Relaxed point defects in CaSiO3 (P-1)

Each is one defect in a periodic cell, named by the atoms that it adds and removes. Nearby atoms may have rearranged, and its site needn't be the most stable one. Unless it was free, the lattice is the bulk crystal's, which may come from another functional.

F in place of one O atom (Ca12FO35Si12, charge +1), loosely relaxed in r2SCAN:
60
Lattice="-0.7362 5.4788 7.6741 6.3461 -1.8405 7.6672 7.0676 7.3199 -0.0054" pbc="T T T"
O 7.191 7.313 1.482
O 2.716 4.221 1.811
Ca 5.031 3.645 2.302
Si 1.41 0.213 2.433
O 1.814 1.834 2.385
O 5.033 1.8 3.685
O 5.015 5.53 3.718
F 1.242 3.764 3.904
O 8.322 7.208 3.973
Si 4.908 2.071 5.25
Si 4.901 5.245 5.276
Si 4.925 9.378 5.271
Ca 8.379 5.424 5.385
Ca 8.383 9.059 5.402
O 4.538 3.652 5.501
Ca 1.331 5.545 5.462
O 3.607 1.285 5.908
O 10.687 5.978 5.92
O 3.6 6.002 5.977
O 6.212 1.753 6.151
O 6.201 5.549 6.188
O 6.232 9.026 6.157
Si 3.268 7.33 6.925
O 8.718 7.306 6.908
Si 10.329 7.29 6.871
O 1.65 7.34 6.991
O 1.45 3.649 7.068
O 8.512 3.62 7.144
Ca 6.448 -0.028 7.634
Ca 6.122 3.661 7.634
Ca 6.129 10.979 7.632
Ca 6.511 7.289 7.737
O 11.207 7.309 8.213
O 4.153 7.34 8.26
O 3.93 3.634 8.405
O 11.022 3.65 8.43
Si 2.323 3.654 8.424
Si 9.421 3.689 8.461
O 6.444 1.843 9.182
O 6.45 5.353 9.201
O 6.433 9.256 9.185
O 1.969 4.977 9.38
O 9.067 4.995 9.41
O 9.023 9.664 9.384
O 8.039 7.313 9.815
Ca 4.203 1.768 9.919
Si 7.782 1.541 9.96
Ca 4.27 5.476 9.989
Ca 11.363 5.501 9.997
Si 7.745 5.72 10.097
Si 7.73 8.903 10.077
O 4.307 3.619 11.351
O 11.399 7.304 11.365
O 7.64 9.152 11.649
O 7.648 5.437 11.661
Si 11.255 10.7 12.91
Ca 7.673 7.342 13.068
O 10.955 9.118 13.232
O 9.96 6.779 13.598
O 5.498 3.733 13.803

F in place of one O atom (Ca12FO35Si12, charge -1), loosely relaxed in r2SCAN:
60
Lattice="-0.7362 5.4788 7.6741 6.3461 -1.8405 7.6672 7.0676 7.3199 -0.0054" pbc="T T T"
O 2.847 4.033 1.361
O 7.202 7.241 1.514
O 1.749 1.855 2.212
Ca 5.015 3.636 2.213
Si 1.43 0.266 2.428
Si 1.636 3.554 2.487
O 5.102 1.837 3.677
O 5.089 5.482 3.655
O 8.355 7.287 3.98
F -0.051 3.576 4.661
Si 4.948 2.075 5.249
Si 4.945 5.24 5.222
Ca 1.25 5.369 5.256
Ca 8.413 5.467 5.336
Ca 8.323 9.186 5.346
O 4.633 3.656 5.537
O 3.626 1.316 5.881
O 3.62 5.993 5.857
O 10.659 6.01 5.972
O 6.234 5.582 6.137
O 6.234 1.728 6.168
O 6.131 8.97 6.217
O 1.634 7.219 6.884
Si 3.24 7.263 6.861
O 8.728 7.381 6.921
Si 10.339 7.357 6.89
O 8.559 3.743 7.003
O 1.506 3.608 7.142
Ca 6.178 3.649 7.639
Ca 6.205 10.991 7.594
Ca 6.529 7.279 7.706
Ca 6.584 0.036 7.785
O 4.145 7.242 8.194
O 11.235 7.386 8.227
Si 9.472 3.653 8.324
O 11.083 3.744 8.345
Si 2.375 3.624 8.495
O 3.985 3.637 8.469
O 6.449 5.378 9.164
O 6.49 9.216 9.168
O 6.584 1.991 9.259
O 9.045 4.873 9.396
O 1.995 4.95 9.435
O 9.106 9.63 9.457
O 8.099 7.267 9.803
Ca 11.354 5.502 9.946
Ca 4.282 5.509 9.985
Ca 4.435 1.835 10.095
Si 7.758 5.673 10.065
Si 7.783 8.858 10.073
O 4.278 3.743 11.431
O 11.281 7.239 11.392
O 7.613 5.427 11.627
O 7.64 9.119 11.641
Si 11.221 7.55 12.959
Si 11.244 10.738 12.981
Ca 7.661 7.298 13.052
O 10.872 9.142 13.205
O 9.899 6.793 13.629
O 5.448 3.798 13.909

F in place of one O atom (Ca12FO35Si12, atomic moments summing to 0.5 μB), loosely relaxed in r2SCAN:
60
Lattice="-0.7362 5.4788 7.6741 6.3461 -1.8405 7.6672 7.0676 7.3199 -0.0054" pbc="T T T"
O 2.78 4.059 1.478
O 7.213 7.336 1.514
Ca 5.007 3.625 2.231
Si 1.426 0.288 2.471
O 1.771 1.912 2.471
O 5.066 1.828 3.684
O 5.046 5.482 3.672
O 8.332 7.213 3.996
F 0.469 3.509 4.19
Si 4.919 5.235 5.237
Si 4.924 2.076 5.253
Ca 1.307 5.444 5.342
Ca 8.402 5.425 5.366
Ca 8.364 9.073 5.39
O 4.56 3.652 5.526
O 3.619 1.287 5.893
O 3.609 6.008 5.893
O 10.693 5.981 5.951
O 6.222 1.75 6.161
O 6.214 5.558 6.152
O 6.196 9.006 6.173
O 1.643 7.262 6.934
Si 3.255 7.293 6.891
O 8.736 7.316 6.927
Si 10.346 7.31 6.885
O 8.543 3.704 7.044
O 1.468 3.658 7.124
Ca 6.144 3.663 7.635
Ca 6.177 10.996 7.633
Ca 6.529 0.024 7.715
Ca 6.525 7.28 7.711
O 4.158 7.276 8.219
O 11.232 7.347 8.223
O 3.948 3.663 8.444
Si 9.448 3.653 8.371
O 11.058 3.704 8.372
Si 2.339 3.68 8.479
O 6.502 1.932 9.216
O 6.457 5.379 9.176
O 6.462 9.223 9.17
O 9.052 4.899 9.41
O 1.984 5.019 9.42
O 9.055 9.682 9.438
O 8.098 7.29 9.798
Ca 4.301 1.8 9.991
Ca 4.29 5.502 9.991
Ca 11.355 5.493 9.968
Si 7.837 1.709 10.122
Si 7.762 5.697 10.076
Si 7.758 8.876 10.073
O 4.309 3.69 11.387
O 11.306 7.256 11.376
O 7.631 5.442 11.642
O 7.632 9.12 11.644
Si 11.248 7.535 12.946
Si 11.273 10.727 12.941
Ca 7.665 7.317 13.062
O 10.971 9.132 13.199
O 9.931 6.802 13.636
O 5.501 3.762 13.849

F in place of one O atom (Ca12FO35Si12, charge +1), relaxed in HSE06:
60
Lattice="-0.7362 5.4788 7.6741 6.3461 -1.8405 7.6672 7.0676 7.3199 -0.0054" pbc="T T T"
O 7.189 7.316 1.486
O 2.712 4.221 1.808
Ca 5.029 3.643 2.299
Si 1.406 0.215 2.436
O 1.812 1.832 2.385
O 5.036 1.803 3.687
O 5.024 5.525 3.717
F 1.256 3.757 3.899
O 8.312 7.215 3.973
Si 4.908 2.074 5.25
Si 4.9 5.241 5.272
Si 4.926 9.381 5.267
Ca 8.379 5.428 5.376
Ca 8.388 9.041 5.423
O 4.534 3.652 5.497
Ca 1.333 5.564 5.469
O 3.613 1.281 5.906
O 10.696 5.981 5.909
O 3.604 6.005 5.969
O 6.211 1.758 6.148
O 6.235 9.033 6.148
O 6.2 5.543 6.181
Si 3.273 7.33 6.919
O 8.728 7.297 6.903
Si 10.336 7.286 6.865
O 1.657 7.346 6.982
O 1.449 3.651 7.076
O 8.511 3.628 7.152
Ca 6.446 -0.028 7.63
Ca 6.123 3.667 7.635
Ca 6.128 10.977 7.637
Ca 6.51 7.287 7.73
O 11.211 7.308 8.204
O 4.156 7.339 8.25
O 3.924 3.636 8.413
Si 2.319 3.655 8.43
O 11.017 3.653 8.44
Si 9.418 3.692 8.466
O 6.442 1.845 9.188
O 6.447 5.36 9.205
O 6.431 9.252 9.191
O 1.961 4.971 9.389
O 9.058 4.988 9.424
O 9.017 9.667 9.387
O 8.038 7.312 9.818
Ca 4.197 1.768 9.914
Si 7.784 1.536 9.953
Ca 4.269 5.474 9.996
Ca 11.36 5.497 10.005
Si 7.739 5.723 10.102
Si 7.728 8.9 10.078
O 4.32 3.613 11.351
O 11.401 7.307 11.363
O 7.636 9.149 11.648
O 7.634 5.446 11.663
Si 11.259 10.696 12.908
Ca 7.676 7.347 13.075
O 10.95 9.118 13.226
O 9.968 6.775 13.592
O 5.499 3.726 13.802

F in place of one O atom (Ca12FO35Si12, atomic moments summing to 0.5 μB), relaxed in HSE06:
60
Lattice="-0.7362 5.4788 7.6741 6.3461 -1.8405 7.6672 7.0676 7.3199 -0.0054" pbc="T T T"
O 2.778 4.066 1.495
O 7.21 7.344 1.517
Ca 5.005 3.626 2.23
Si 1.422 0.288 2.473
O 1.773 1.909 2.477
O 5.069 1.829 3.682
O 5.056 5.479 3.673
O 8.324 7.212 3.994
F 0.486 3.512 4.193
Si 4.924 2.079 5.248
Si 4.918 5.232 5.234
Ca 1.303 5.469 5.348
Ca 8.404 5.42 5.365
Ca 8.366 9.062 5.397
O 4.557 3.652 5.52
O 3.624 1.284 5.888
O 3.614 6.014 5.885
O 10.701 5.985 5.942
O 6.21 5.553 6.148
O 6.222 1.754 6.152
O 6.199 9.007 6.167
O 1.651 7.272 6.929
Si 3.26 7.294 6.886
O 8.741 7.312 6.918
Si 10.349 7.308 6.877
O 1.465 3.661 7.134
O 8.542 3.707 7.057
Ca 6.144 3.664 7.639
Ca 6.174 10.995 7.638
Ca 6.525 0.018 7.7
Ca 6.522 7.28 7.705
O 4.159 7.275 8.211
O 11.233 7.345 8.212
Si 9.444 3.655 8.382
O 11.052 3.705 8.384
Si 2.336 3.68 8.485
O 3.942 3.664 8.454
O 6.5 1.924 9.208
O 6.456 5.386 9.177
O 6.459 9.219 9.177
O 9.047 4.898 9.42
O 1.977 5.016 9.427
O 9.049 9.686 9.442
O 8.097 7.29 9.799
Ca 4.304 1.801 9.991
Ca 4.29 5.498 9.995
Ca 11.354 5.489 9.976
Si 7.83 1.699 10.11
Si 7.759 5.701 10.077
Si 7.757 8.874 10.073
O 4.319 3.686 11.388
O 11.309 7.258 11.376
O 7.62 5.452 11.64
O 7.63 9.114 11.642
Si 11.252 7.537 12.944
Si 11.275 10.722 12.938
Ca 7.672 7.321 13.066
O 10.97 9.13 13.196
O 9.939 6.801 13.632
O 5.5 3.753 13.847

F in place of one O atom (Ca12FO35Si12, charge -1), relaxed in HSE06:
60
Lattice="-0.7362 5.4788 7.6741 6.3461 -1.8405 7.6672 7.0676 7.3199 -0.0054" pbc="T T T"
O 2.839 4.039 1.38
O 7.201 7.247 1.516
O 1.747 1.857 2.207
Ca 5.012 3.639 2.211
Si 1.428 0.27 2.427
Si 1.622 3.549 2.486
O 5.104 1.838 3.677
O 5.098 5.477 3.658
O 8.344 7.291 3.975
F -0.038 3.582 4.662
Si 4.948 2.079 5.247
Si 4.945 5.237 5.221
Ca 1.243 5.384 5.256
Ca 8.414 5.464 5.337
Ca 8.321 9.181 5.354
O 4.629 3.656 5.532
O 3.627 6.002 5.848
O 3.633 1.31 5.873
O 10.665 6.009 5.963
O 6.233 5.577 6.135
O 6.238 1.733 6.157
O 6.131 8.97 6.216
O 1.641 7.225 6.877
Si 3.246 7.268 6.855
O 8.733 7.377 6.913
Si 10.343 7.354 6.882
O 8.558 3.745 7.016
O 1.503 3.609 7.154
Ca 6.175 3.646 7.643
Ca 6.204 10.99 7.598
Ca 6.528 7.281 7.698
Ca 6.582 0.032 7.771
O 4.147 7.245 8.186
O 11.236 7.379 8.215
Si 9.469 3.653 8.334
O 11.077 3.745 8.357
Si 2.372 3.623 8.503
O 3.979 3.638 8.478
O 6.449 5.384 9.163
O 6.487 9.211 9.175
O 6.58 1.983 9.252
O 1.989 4.946 9.442
O 9.041 4.87 9.405
O 9.098 9.633 9.463
O 8.101 7.266 9.805
Ca 4.28 5.505 9.987
Ca 11.355 5.496 9.953
Ca 4.442 1.837 10.096
Si 7.756 5.676 10.064
Si 7.781 8.854 10.075
O 4.29 3.74 11.432
O 11.288 7.242 11.392
O 7.603 5.431 11.623
O 7.635 9.113 11.64
Si 11.227 7.554 12.957
Si 11.249 10.733 12.979
Ca 7.669 7.298 13.054
O 10.872 9.141 13.203
O 9.906 6.796 13.625
O 5.445 3.793 13.91

In in place of one Ca atom (Ca11InO36Si12, charge +1), loosely relaxed in r2SCAN:
60
Lattice="-0.7362 5.4788 7.6741 6.3461 -1.8405 7.6672 7.0676 7.3199 -0.0054" pbc="T T T"
O 7.259 7.536 1.357
Ca 4.992 3.644 2.282
Si 1.474 0.291 2.389
O 2.05 1.828 2.364
Si 1.467 3.357 2.397
O 5.151 1.808 3.69
O 5.007 5.519 3.737
O 1.134 3.708 3.919
O 8.206 7.24 3.892
Si 4.948 2.05 5.246
Si 4.899 5.248 5.3
Ca 1.319 5.456 5.327
Ca 8.348 5.48 5.349
Ca 8.357 9.152 5.326
O 4.655 3.631 5.549
O 3.614 1.294 5.842
O 10.671 5.995 5.87
O 3.568 5.984 5.98
O 6.218 1.628 6.196
O 6.191 5.585 6.212
O 6.199 9.019 6.162
Si 10.339 7.315 6.816
Si 3.208 7.305 6.936
O 8.74 7.333 6.908
O 1.452 3.624 7.093
O 8.527 3.663 7.118
In 6.461 -0.017 7.579
Ca 6.164 3.644 7.637
Ca 6.155 10.986 7.619
Ca 6.52 7.313 7.739
O 11.33 7.328 8.103
O 4.112 7.313 8.261
Si 2.347 3.606 8.432
O 3.959 3.605 8.409
O 11.036 3.683 8.429
Si 9.423 3.703 8.453
O 6.533 1.595 9.04
O 6.458 5.305 9.207
O 6.444 9.327 9.204
O 9.04 2.403 9.432
O 1.971 4.908 9.401
O 9.094 5.034 9.395
O 9.08 9.603 9.387
O 7.963 7.318 9.788
Ca 4.309 1.778 9.948
Ca 4.271 5.489 9.969
Ca 11.402 5.485 10.017
Si 7.751 5.716 10.09
Si 7.742 8.915 10.076
O 4.354 3.641 11.359
O 11.293 7.29 11.381
O 7.677 5.467 11.66
O 7.674 9.167 11.651
Si 11.262 10.731 12.913
Ca 7.686 7.354 13.047
Si 11.232 7.538 12.959
O 11.004 9.146 13.246
O 9.918 6.79 13.648
O 5.475 3.846 13.853
O 7.918 5.474 14.651

In in place of one Ca atom (Ca11InO36Si12, charge -1), loosely relaxed in r2SCAN:
60
Lattice="-0.7362 5.4788 7.6741 6.3461 -1.8405 7.6672 7.0676 7.3199 -0.0054" pbc="T T T"
O 7.175 7.205 1.5
O 2.65 4.204 1.9
O 1.78 1.784 2.008
Ca 5.016 3.679 2.324
Si 1.424 0.224 2.379
O 4.96 1.837 3.695
O 5.108 5.564 3.722
O 0.85 3.356 3.855
O 8.406 7.302 3.942
In 1.415 5.441 5.068
Si 4.909 2.106 5.266
Si 5.014 5.297 5.285
Ca 8.468 5.462 5.332
Ca 8.385 9.171 5.43
O 4.627 3.706 5.532
O 10.718 6.029 5.883
O 3.614 1.344 5.953
O 6.214 1.74 6.133
O 6.365 5.531 6.146
O 3.874 6.154 6.066
O 6.193 9.028 6.139
O 8.749 7.288 6.903
Si 10.357 7.318 6.876
O 1.712 7.411 6.985
Si 3.31 7.404 6.954
O 8.5 3.642 7.206
O 1.398 3.37 7.26
Ca 6.586 -0.057 7.631
Ca 6.135 3.664 7.609
Ca 6.153 10.976 7.611
Ca 6.535 7.322 7.689
O 11.238 7.301 8.215
O 4.172 7.447 8.317
O 3.954 3.603 8.439
Si 2.348 3.563 8.52
O 10.97 3.639 8.47
Si 9.362 3.648 8.556
O 6.461 1.87 9.013
O 6.422 5.4 9.142
O 6.466 9.302 9.221
O 1.991 4.934 9.385
O 9.017 4.972 9.505
O 9.127 9.653 9.602
O 8.05 7.347 9.681
Si 7.665 1.478 10.012
Ca 4.374 1.794 9.997
Ca 4.257 5.539 9.957
Ca 11.352 5.504 9.954
Si 7.692 5.792 10.067
Si 7.752 8.9 10.11
O 4.374 3.729 11.35
O 11.299 7.254 11.349
O 7.465 5.712 11.628
O 7.599 9.096 11.686
Si 11.251 7.562 12.911
Si 11.303 10.755 12.898
O 10.967 9.162 13.128
Ca 7.676 7.364 13.163
O 9.947 6.885 13.644
O 5.491 3.737 13.856

In in place of one Ca atom (Ca11InO36Si12, atomic moments summing to 0.8 μB), loosely relaxed in r2SCAN:
60
Lattice="-0.7362 5.4788 7.6741 6.3461 -1.8405 7.6672 7.0676 7.3199 -0.0054" pbc="T T T"
O 7.175 7.226 1.483
O 2.694 4.175 1.72
O 1.705 1.839 2.145
Ca 4.987 3.63 2.257
Si 1.392 0.248 2.405
O 5.072 1.809 3.667
O 5.042 5.503 3.681
O 1.22 3.739 3.938
O 8.312 7.282 3.964
Si 4.959 2.062 5.238
Si 4.93 5.236 5.242
In 8.356 9.156 5.329
Ca 1.322 5.468 5.37
Ca 8.391 5.456 5.359
O 4.619 3.643 5.515
O 3.692 1.258 5.916
O 3.621 5.989 5.922
O 10.679 5.961 5.923
O 6.266 1.736 6.129
O 6.23 9.01 6.139
O 6.224 5.58 6.151
O 1.668 7.317 6.923
Si 3.275 7.304 6.877
O 8.739 7.327 6.899
Si 10.353 7.291 6.87
O 1.413 3.71 7.142
O 8.518 3.657 7.094
Ca 6.133 3.657 7.608
Ca 6.131 10.977 7.613
Ca 6.534 -0.015 7.681
Ca 6.538 7.296 7.709
O 4.164 7.314 8.214
O 11.225 7.292 8.218
O 11.009 3.641 8.394
O 3.929 3.655 8.409
Si 9.401 3.656 8.435
Si 2.323 3.67 8.464
O 6.431 1.91 9.135
O 6.451 5.37 9.17
O 6.435 9.245 9.175
O 1.983 4.978 9.439
O 9.055 4.968 9.395
O 9.042 9.661 9.403
O 8.052 7.31 9.793
Ca 4.262 1.788 9.921
Si 7.724 1.587 10.046
Ca 4.283 5.493 9.972
Ca 11.351 5.482 9.955
Si 7.745 5.716 10.076
Si 7.736 8.897 10.067
O 4.295 3.659 11.35
O 11.38 7.279 11.334
O 7.639 5.459 11.639
O 7.642 9.155 11.639
Si 11.277 7.532 12.903
Si 11.262 10.715 12.906
Ca 7.693 7.331 13.055
O 10.974 9.117 13.182
O 9.974 6.778 13.576
O 5.486 3.749 13.815

In in place of one Ca atom (Ca11InO36Si12, charge +1), relaxed in HSE06:
60
Lattice="-0.7362 5.4788 7.6741 6.3461 -1.8405 7.6672 7.0676 7.3199 -0.0054" pbc="T T T"
O 7.143 7.246 1.552
O 2.688 4.227 1.87
O 1.793 1.814 2.046
Ca 4.999 3.648 2.284
Si 1.402 0.266 2.402
Si 1.426 3.351 2.449
O 5.062 1.803 3.658
O 5.099 5.542 3.689
O 8.395 7.46 4.003
O 1.344 3.445 4.073
Si 4.938 2.088 5.216
Si 4.962 5.261 5.242
Ca 8.395 5.456 5.346
Ca 1.339 5.46 5.351
In 8.384 9.132 5.44
O 4.648 3.669 5.485
O 3.569 1.365 5.844
O 3.638 5.987 5.915
O 10.692 6.025 5.908
O 3.698 8.614 5.917
O 6.199 1.703 6.144
O 6.323 9.057 6.067
O 6.251 5.587 6.163
O 8.724 7.438 6.836
Si 10.352 7.361 6.83
O 1.685 7.318 6.879
Si 3.293 7.304 6.865
O 1.451 3.502 7.066
O 8.499 3.594 7.141
Ca 6.135 3.636 7.641
Ca 6.545 -0.002 7.697
Ca 6.496 7.289 7.734
Ca 6.098 10.996 7.663
O 4.157 7.309 8.214
O 11.219 7.376 8.167
Si 2.312 3.581 8.442
O 3.912 3.625 8.405
O 10.984 3.629 8.43
Si 9.38 3.641 8.481
O 6.418 5.364 9.175
O 6.432 9.245 9.173
O 6.458 1.905 9.279
O 1.901 4.885 9.394
O 9.029 4.99 9.379
O 9.039 9.606 9.409
O 8.007 7.293 9.816
Ca 4.261 1.803 9.943
Ca 4.243 5.479 9.963
Ca 11.307 5.505 9.972
Si 7.711 5.699 10.078
Si 7.718 8.881 10.077
O 11.392 7.311 11.327
O 4.321 3.666 11.375
O 7.619 5.414 11.635
O 7.616 9.159 11.644
Si 11.308 7.562 12.89
Si 11.279 10.73 12.928
Ca 7.678 7.309 13.055
O 10.98 9.134 13.214
O 5.507 3.736 13.845

In in place of one Ca atom (Ca11InO36Si12, atomic moments summing to 0.8 μB), relaxed in HSE06:
60
Lattice="-0.7362 5.4788 7.6741 6.3461 -1.8405 7.6672 7.0676 7.3199 -0.0054" pbc="T T T"
O 7.174 7.233 1.486
O 2.684 4.184 1.732
O 1.705 1.844 2.145
Ca 4.984 3.628 2.248
Si 1.387 0.258 2.407
O 5.084 1.815 3.664
O 5.056 5.495 3.681
O 1.203 3.736 3.935
O 8.288 7.295 3.963
Si 4.972 2.063 5.233
Si 4.934 5.231 5.24
In 8.353 9.138 5.323
Ca 1.321 5.471 5.371
Ca 8.392 5.451 5.353
O 4.625 3.641 5.512
O 3.717 1.247 5.905
O 3.628 5.988 5.911
O 10.681 5.959 5.912
O 6.279 1.744 6.123
O 6.225 5.575 6.148
O 6.235 9.011 6.124
O 1.677 7.318 6.915
Si 3.282 7.297 6.87
O 8.748 7.321 6.884
Si 10.361 7.29 6.857
O 8.516 3.658 7.106
O 1.403 3.735 7.166
Ca 6.132 3.658 7.613
Ca 6.135 10.981 7.622
Ca 6.533 -0.01 7.672
Ca 6.537 7.292 7.706
O 4.167 7.308 8.205
O 11.223 7.286 8.207
O 11.002 3.64 8.407
O 3.919 3.662 8.422
Si 9.396 3.659 8.444
Si 2.315 3.681 8.478
O 6.425 1.907 9.133
O 6.453 5.377 9.172
O 6.432 9.236 9.177
O 9.051 4.967 9.406
O 9.032 9.668 9.409
O 1.979 4.977 9.468
O 8.056 7.312 9.795
Ca 4.254 1.788 9.912
Si 7.714 1.588 10.045
Ca 4.286 5.484 9.983
Ca 11.348 5.48 9.958
Si 7.743 5.721 10.079
Si 7.733 8.896 10.068
O 11.38 7.283 11.33
O 4.305 3.649 11.353
O 7.628 5.465 11.639
O 7.633 9.149 11.637
Si 11.277 7.535 12.896
Si 11.264 10.708 12.907
Ca 7.702 7.331 13.061
O 10.973 9.114 13.184
O 9.987 6.769 13.573
O 5.483 3.746 13.816

In in place of one Ca atom (Ca11InO36Si12, charge -1), loosely relaxed in HSE06:
60
Lattice="-0.7362 5.4788 7.6741 6.3461 -1.8405 7.6672 7.0676 7.3199 -0.0054" pbc="T T T"
O 7.195 7.24 1.429
Ca 4.974 3.592 2.232
O 1.626 1.86 2.274
Si 1.36 0.241 2.428
O 5.069 1.817 3.693
O 1.149 4.105 3.73
O 5.012 5.417 3.699
O 8.17 7.107 3.911
In 1.354 1.901 5.263
Si 4.974 2.035 5.27
Si 4.899 5.185 5.264
Si 4.904 9.329 5.271
Ca 8.376 5.442 5.359
Ca 1.311 5.479 5.39
O 4.573 3.601 5.573
O 10.668 5.88 5.94
O 3.614 5.982 5.925
O 3.833 1.122 5.985
O 6.319 1.781 6.12
O 6.196 5.532 6.16
O 6.128 8.951 6.229
Si 10.368 7.199 6.91
Si 3.264 7.28 6.899
O 8.77 7.192 6.958
O 1.662 7.301 6.963
O 8.523 3.706 7.106
O 1.386 3.882 7.264
Ca 6.508 -0.038 7.646
Ca 6.127 3.662 7.626
Ca 6.164 10.949 7.606
Ca 6.577 7.279 7.694
O 4.166 7.279 8.224
O 11.221 7.193 8.272
O 11.016 3.644 8.415
Si 9.409 3.654 8.437
Si 2.318 3.743 8.539
O 3.924 3.683 8.465
O 6.396 1.856 9.023
O 6.476 5.374 9.197
O 6.436 9.214 9.207
O 9.046 2.255 9.254
O 9.031 9.697 9.43
O 9.06 4.909 9.471
O 2.024 5.042 9.537
O 8.098 7.306 9.785
Ca 4.257 1.753 9.92
Si 7.686 1.638 9.975
Ca 11.398 5.43 9.998
Ca 4.318 5.479 10.029
Si 7.766 5.72 10.107
Si 7.749 8.884 10.081
O 4.262 3.619 11.353
O 11.349 7.237 11.367
O 7.627 5.526 11.673
O 7.662 9.115 11.653
Si 11.249 10.672 12.906
Ca 7.711 7.347 13.096
O 10.983 9.08 13.187
O 9.924 6.758 13.598
O 5.469 3.74 13.794

Y in place of one Ca atom (Ca11O36Si12Y, charge -1), loosely relaxed in r2SCAN:
60
Lattice="-0.7362 5.4788 7.6741 6.3461 -1.8405 7.6672 7.0676 7.3199 -0.0054" pbc="T T T"
O 7.162 7.137 1.432
Ca 4.933 3.62 2.249
Si 8.408 7.438 2.442
O 1.602 1.692 2.451
O 5.139 1.814 3.675
O 4.959 5.54 3.66
O 8.19 6.978 3.956
O 1.281 3.966 4.051
Ca 1.328 1.765 4.904
Si 4.972 2.066 5.24
Si 4.931 5.254 5.218
Si 4.98 9.386 5.22
Ca 8.448 5.387 5.421
O 4.613 3.659 5.484
Y 1.301 5.522 5.515
O 3.629 1.304 5.818
O 3.611 5.996 5.941
O 10.754 5.994 5.953
O 6.22 5.586 6.121
O 6.296 9.022 6.073
O 6.241 1.74 6.186
O 1.708 7.321 6.946
O 8.774 7.332 6.864
Si 3.323 7.354 6.886
Si 10.375 7.354 6.85
O 8.553 3.616 7.031
O 1.441 3.745 7.089
Ca 6.086 3.7 7.601
Ca 6.159 10.898 7.626
Ca 6.64 7.278 7.732
Ca 6.699 0.158 8.051
O 4.186 7.346 8.221
O 11.28 7.411 8.182
O 11.057 3.607 8.333
O 3.896 3.611 8.39
Si 9.449 3.676 8.368
Si 2.292 3.588 8.453
O 6.326 5.423 9.125
O 9.133 5.079 9.216
O 6.427 9.174 9.198
O 6.374 2.098 9.263
O 9.01 9.523 9.306
O 9.027 2.404 9.366
O 1.946 4.844 9.465
Ca 4.231 1.807 9.942
Ca 4.211 5.517 9.944
Ca 11.35 5.513 9.889
O 7.954 7.143 9.917
Si 7.662 5.29 10.097
Si 7.73 8.74 10.075
Si 7.568 2.752 10.193
O 11.389 7.283 11.318
O 4.341 3.705 11.374
O 7.704 9.144 11.628
O 7.65 5.391 11.751
Si 11.317 10.745 12.929
Ca 7.666 7.33 12.99
O 11.034 9.14 13.17
O 10.007 6.798 13.565
O 5.56 3.77 13.835

Y in place of one Ca atom (Ca11O36Si12Y, atomic moments summing to 0.4 μB), relaxed in r2SCAN:
60
Lattice="-0.7362 5.4788 7.6741 6.3461 -1.8405 7.6672 7.0676 7.3199 -0.0054" pbc="T T T"
O 7.162 7.245 1.52
O 2.743 4.153 1.662
O 1.847 1.806 2.106
Ca 4.984 3.65 2.275
Si 1.427 0.238 2.381
Si 1.483 3.383 2.422
O 5.079 1.813 3.667
O 5.063 5.531 3.691
O 1.678 3.681 3.999
O 8.472 7.288 3.955
Si 4.94 2.079 5.232
Si 4.945 5.262 5.253
Y 8.276 9.165 5.265
Ca 8.412 5.429 5.357
Ca 1.342 5.492 5.358
O 4.654 3.666 5.52
O 3.588 1.333 5.842
O 3.637 6.019 5.935
O 10.683 6.017 5.936
O 6.179 8.996 6.104
O 6.214 1.701 6.154
O 6.246 5.597 6.156
O 8.699 7.39 6.843
Si 10.32 7.36 6.844
O 1.638 7.268 6.934
Si 3.248 7.294 6.938
O 1.432 3.522 7.062
O 8.523 3.664 7.076
Ca 6.136 3.635 7.629
Ca 6.102 10.989 7.639
Ca 6.525 -0.002 7.721
Ca 6.495 7.281 7.735
O 11.201 7.379 8.185
O 4.137 7.263 8.274
Si 2.324 3.571 8.418
O 3.93 3.589 8.395
Si 9.409 3.658 8.418
O 11.018 3.693 8.404
O 6.509 1.931 9.238
O 6.409 5.336 9.184
O 6.426 9.258 9.168
O 1.94 4.904 9.333
O 9.022 4.954 9.388
O 9.042 9.608 9.408
O 7.981 7.286 9.761
Ca 4.305 1.757 10
Ca 4.228 5.472 9.966
Ca 11.314 5.517 9.978
Si 7.712 5.695 10.073
Si 7.718 8.875 10.064
O 4.291 3.665 11.381
O 10.946 7.247 11.378
O 7.618 5.45 11.639
O 7.603 9.127 11.635
Si 11.175 7.547 12.925
Si 11.259 10.73 12.939
Ca 7.681 7.308 13.068
O 10.939 9.143 13.238
O 9.929 6.829 13.746
O 5.499 3.742 13.838
